Relaxed crystal structures

KNaNbOF5 (Pna21), relaxed in r2SCAN:
{"group": "Pna2_1", "cell": {"a": 11.837, "b": 5.884, "c": 8.143}, "sites": [["K", "4a", 0.0402, 0.0331, 0], ["Na", "4a", 0.1374, 0.5508, 0.246], ["Nb", "4a", 0.1519, 0.5412, 0.7394], ["O", "4a", 0.2209, 0.902, 0.199], ["F", "4a", 0.003, 0.2842, 0.2762], ["F", "4a", 0.0467, 0.285, 0.705], ["F", "4a", 0.126, 0.647, 0.5152], ["F", "4a", 0.1396, 0.4641, 0.9727], ["F", "4a", 0.2116, 0.837, 0.8019]]}

Rb2TaNbO6 (I4mm), relaxed in r2SCAN:
{"group": "I4mm", "cell": {"a": 5.66, "c": 8.498}, "sites": [["Rb", "4b", 0, 0.5, 0.25], ["Nb", "2a", 0, 0, 0.0119], ["Ta", "2a", 0, 0, 0.5117], ["O", "2a", 0, 0, 0.2272], ["O", "2a", 0, 0, 0.7274], ["O", "8c", 0.2504, 0.2504, 0.9881]]}

K7BaHfNb7O24 (R3m), relaxed in r2SCAN:
{"group": "R3m", "cell": {"a": 11.424, "c": 14.054}, "sites": [["Hf", "3a", 0, 0, -0.0019], ["Nb", "3a", 0, 0, 0.5055], ["Nb", "9b", 0.8385, 0.677, 0.1713], ["Nb", "9b", 0.1651, 0.3302, 0.34], ["K", "3a", 0, 0, 0.2489], ["Ba", "3a", 0, 0, 0.7505], ["K", "9b", 0.8326, 0.6652, 0.4163], ["K", "9b", 0.1672, 0.3344, 0.5837], ["O", "9b", 0.9132, 0.8264, 0.079], ["O", "9b", 0.0847, 0.1694, 0.9049], ["O", "9b", 0.0834, 0.1668, 0.4092], ["O", "9b", 0.9182, 0.8364, 0.5762], ["O", "18c", 0.25, 0.0002, 0.2437], ["O", "18c", 0.0868, 0.6698, 0.4084]]}

Rb7BaHfNb7O24 (R3m), relaxed in r2SCAN:
{"group": "R3m", "cell": {"a": 11.571, "c": 14.237}, "sites": [["Hf", "3a", 0, 0, -0.0011], ["Nb", "3a", 0, 0, 0.5079], ["Nb", "9b", 0.8388, 0.6776, 0.1728], ["Nb", "9b", 0.1655, 0.331, 0.3419], ["Rb", "3a", 0, 0, 0.2487], ["Ba", "3a", 0, 0, 0.7518], ["Rb", "9b", 0.8327, 0.6654, 0.4158], ["Rb", "9b", 0.1671, 0.3342, 0.583], ["O", "9b", 0.9133, 0.8266, 0.0799], ["O", "9b", 0.0846, 0.1692, 0.904], ["O", "9b", 0.0848, 0.1696, 0.4091], ["O", "9b", 0.9195, 0.839, 0.5763], ["O", "18c", 0.2515, 0.0025, 0.2434], ["O", "18c", 0.0892, 0.6716, 0.4076]]}

Rb6BaHfNb6O21 (R3), relaxed in r2SCAN:
{"group": "R3", "cell": {"a": 15.295, "c": 7.118}, "sites": [["Hf", "3a", 0, 0, 0.0072], ["Ba", "3a", 0, 0, 0.4955], ["Nb", "9b", 0.2883, 0.8571, 0.0122], ["Nb", "9b", 0.7141, 0.1407, 0.0151], ["Rb", "9b", 0.2861, 0.8585, 0.5008], ["Rb", "9b", 0.7152, 0.1434, 0.498], ["O", "9b", 0.121, 0.024, 0.1639], ["O", "9b", 0.4029, 0.8785, 0.1529], ["O", "9b", 0.6873, 0.7367, 0.1513], ["O", "9b", 0.9753, 0.5953, 0.1501], ["O", "9b", 0.2593, 0.4538, 0.151], ["O", "9b", 0.5462, 0.3104, 0.1421], ["O", "9b", 0.8286, 0.1655, 0.1504]]}

Rb6BaSnNb6O21 (R3), relaxed in r2SCAN:
{"group": "R3", "cell": {"a": 15.253, "c": 7.087}, "sites": [["Sn", "3a", 0, 0, -0.001], ["Ba", "3a", 0, 0, 0.4909], ["Nb", "9b", 0.2887, 0.8568, 0.0099], ["Nb", "9b", 0.7137, 0.1407, 0.0143], ["Rb", "9b", 0.2863, 0.8586, 0.5008], ["Rb", "9b", 0.715, 0.1439, 0.4977], ["O", "9b", 0.1215, 0.024, 0.165], ["O", "9b", 0.4034, 0.8785, 0.1548], ["O", "9b", 0.6868, 0.7365, 0.1518], ["O", "9b", 0.9757, 0.5954, 0.1526], ["O", "9b", 0.2595, 0.4536, 0.1531], ["O", "9b", 0.5476, 0.3109, 0.1454], ["O", "9b", 0.8282, 0.1655, 0.1514]]}

Rb6BaSnNb6O21 (R3), relaxed in PBEsol:
{"group": "R3", "cell": {"a": 15.165, "c": 7.045}, "sites": [["Sn", "3a", 0, 0, -0.0027], ["Ba", "3a", 0, 0, 0.4916], ["Nb", "9b", 0.2882, 0.857, 0.0075], ["Nb", "9b", 0.7144, 0.1408, 0.0103], ["Rb", "9b", 0.2862, 0.8583, 0.5], ["Rb", "9b", 0.715, 0.1439, 0.497], ["O", "9b", 0.1218, 0.0241, 0.1667], ["O", "9b", 0.404, 0.8788, 0.1561], ["O", "9b", 0.6878, 0.7366, 0.1543], ["O", "9b", 0.9765, 0.5958, 0.1536], ["O", "9b", 0.26, 0.4535, 0.1547], ["O", "9b", 0.5473, 0.3108, 0.1449], ["O", "9b", 0.8295, 0.1657, 0.1533]]}

Rb3K3BaHfNb6O21 (R3), relaxed in r2SCAN:
{"group": "R3", "cell": {"a": 15.194, "c": 7.065}, "sites": [["Hf", "3a", 0, 0, 0.004], ["Ba", "3a", 0, 0, 0.4942], ["Nb", "9b", 0.2886, 0.8585, 0.0096], ["Nb", "9b", 0.7148, 0.1414, 0.013], ["K", "9b", 0.2859, 0.8585, 0.502], ["Rb", "9b", 0.7149, 0.1431, 0.4977], ["O", "9b", 0.1223, 0.024, 0.1623], ["O", "9b", 0.4038, 0.8803, 0.1544], ["O", "9b", 0.6886, 0.7353, 0.1523], ["O", "9b", 0.9748, 0.5943, 0.152], ["O", "9b", 0.2588, 0.4534, 0.1533], ["O", "9b", 0.5468, 0.3102, 0.1424], ["O", "9b", 0.8307, 0.1677, 0.1508]]}

Rb3K3BaHfNb6O21 (P1), relaxed in r2SCAN:
{"group": "P1", "cell": {"a": 9.072, "b": 9.119, "c": 9.089, "alpha": 113.71, "beta": 113.51, "gamma": 113.42}, "sites": [["Hf", "1a", 0.006, 0.0049, 0.0061], ["K", "1a", 0.4966, 0.4974, 0.4955], ["Nb", "1a", 0.2972, 0.5772, 0.1505], ["Nb", "1a", 0.5769, 0.1564, 0.2958], ["Nb", "1a", 0.1547, 0.3011, 0.5752], ["Nb", "1a", 0.724, 0.4446, 0.8691], ["Nb", "1a", 0.4399, 0.8699, 0.7278], ["Nb", "1a", 0.871, 0.7256, 0.4398], ["Ba", "1a", 0.7859, 0.0733, 0.6398], ["K", "1a", 0.0746, 0.6438, 0.7885], ["K", "1a", 0.6416, 0.788, 0.0727], ["Rb", "1a", 0.2115, 0.9259, 0.354], ["Rb", "1a", 0.9274, 0.3562, 0.2126], ["Rb", "1a", 0.356, 0.2136, 0.9259], ["O", "1a", 0.2837, 0.0593, 0.1341], ["O", "1a", 0.06, 0.1352, 0.2836], ["O", "1a", 0.1286, 0.2776, 0.0532], ["O", "1a", 0.5589, 0.6325, 0.2739], ["O", "1a", 0.6317, 0.2702, 0.5577], ["O", "1a", 0.2744, 0.5598, 0.6335], ["O", "1a", 0.84, 0.1976, 0.418], ["O", "1a", 0.1942, 0.4117, 0.837], ["O", "1a", 0.4184, 0.8391, 0.2021], ["O", "1a", 0.1267, 0.7706, 0.5578], ["O", "1a", 0.7709, 0.5571, 0.1256], ["O", "1a", 0.5573, 0.1224, 0.7687], ["O", "1a", 0.4139, 0.3473, 0.7021], ["O", "1a", 0.3486, 0.7021, 0.4122], ["O", "1a", 0.7031, 0.4132, 0.3479], ["O", "1a", 0.6928, 0.9105, 0.8339], ["O", "1a", 0.9082, 0.8374, 0.6909], ["O", "1a", 0.8369, 0.6935, 0.9106], ["O", "1a", 0.9764, 0.4823, 0.9773], ["O", "1a", 0.4887, 0.9838, 0.9827], ["O", "1a", 0.98, 0.9785, 0.487]]}
